Relaxed crystal structures

LiVSi2O6 (P21/c), relaxed in r2SCAN+U:
{"group": "P2_1/c", "cell": {"a": 9.312, "b": 8.607, "c": 5.282, "beta": 103.15}, "sites": [["Li", "4e", 0.2488, 0.0084, 0.015], ["V", "4e", 0.2503, 0.6557, 0.0179], ["Si", "4e", 0.049, 0.16, 0.2653], ["Si", "4e", 0.4505, 0.1602, 0.7058], ["O", "4e", 0.1087, 0.2309, 0.0205], ["O", "4e", 0.1201, 0.5096, 0.8059], ["O", "4e", 0.131, 0.6648, 0.3052], ["O", "4e", 0.3689, 0.6632, 0.7267], ["O", "4e", 0.3738, 0.5038, 0.2339], ["O", "4e", 0.3956, 0.2215, 0.4069]]}

MgVSi2O6 (R3), relaxed in r2SCAN+U:
{"group": "R3", "cell": {"a": 4.748, "c": 13.876}, "sites": [["Mg", "3a", 0, 0, 0.36], ["V", "3a", 0, 0, 0.6489], ["Si", "3a", 0, 0, 0.1601], ["Si", "3a", 0, 0, 0.8443], ["O", "9b", 0.3221, 0.0414, 0.2397], ["O", "9b", 0.6761, 0.9672, 0.7628]]}

BeAl2VO6 (P212121), relaxed in r2SCAN+U:
{"group": "P2_12_12_1", "cell": {"a": 4.424, "b": 9.62, "c": 8.131}, "sites": [["Al", "4a", 0.7374, 0.6332, 0.0719], ["Al", "4a", 0.7463, 0.6325, 0.4315], ["V", "4a", 0.7218, 0.909, 0.2469], ["Be", "4a", 0.1726, 0.7199, 0.2487], ["O", "4a", 0.5276, 0.7153, 0.2527], ["O", "4a", 0.0074, 0.5671, 0.2486], ["O", "4a", 0.0001, 0.7904, 0.0918], ["O", "4a", 0.9963, 0.7926, 0.4061], ["O", "4a", 0.4788, 0.9604, 0.0869], ["O", "4a", 0.4745, 0.9671, 0.4189]]}

Be2AlVO6 (P-1), relaxed in r2SCAN+U:
{"group": "P-1", "cell": {"a": 5.908, "b": 5.61, "c": 5.375, "alpha": 90.04, "beta": 102.84, "gamma": 103.65}, "sites": [["Be", "2i", 0.1662, 0.0281, 0.7746], ["Be", "2i", 0.17, 0.5561, 0.7728], ["Al", "2i", 0.3077, 0.3261, 0.3322], ["V", "2i", 0.2928, 0.8229, 0.2791], ["O", "2i", 0.3146, 0.0764, 0.0921], ["O", "2i", 0.3171, 0.5815, 0.0926], ["O", "2i", 0.3408, 0.0826, 0.5733], ["O", "2i", 0.3462, 0.5891, 0.5736], ["O", "2i", 0.9842, 0.2466, 0.2553], ["O", "2i", 0.9828, 0.7448, 0.2528]]}

BeAl2VO6 (Pna21), relaxed in r2SCAN+U:
{"group": "Pna2_1", "cell": {"a": 9.62, "b": 4.424, "c": 8.129}, "sites": [["Al", "4a", 0.6315, 0.9964, 0.0705], ["Al", "4a", 0.6339, 0.9872, 0.4301], ["V", "4a", 0.9091, 0.9722, 0.249], ["Be", "4a", 0.7199, 0.4228, 0.2522], ["O", "4a", 0.7153, 0.7778, 0.2503], ["O", "4a", 0.5671, 0.2575, 0.2548], ["O", "4a", 0.7891, 0.2508, 0.0933], ["O", "4a", 0.794, 0.2455, 0.4075], ["O", "4a", 0.9598, 0.7281, 0.0888], ["O", "4a", 0.9678, 0.725, 0.4207]]}

BeAl2VO6 (P-1), relaxed in r2SCAN+U:
{"group": "P-1", "cell": {"a": 6.014, "b": 5.777, "c": 5.573, "alpha": 89.95, "beta": 103.79, "gamma": 104.18}, "sites": [["Be", "2i", 0.1707, 0.0373, 0.792], ["Al", "2i", 0.1795, 0.5481, 0.7881], ["Al", "2i", 0.3073, 0.3242, 0.3198], ["V", "2i", 0.3094, 0.8373, 0.3014], ["O", "2i", 0.3144, 0.0853, 0.0908], ["O", "2i", 0.318, 0.5736, 0.1038], ["O", "2i", 0.3445, 0.0924, 0.5718], ["O", "2i", 0.3472, 0.5802, 0.5653], ["O", "2i", 0.9822, 0.2358, 0.2553], ["O", "2i", 0.987, 0.7573, 0.2577]]}
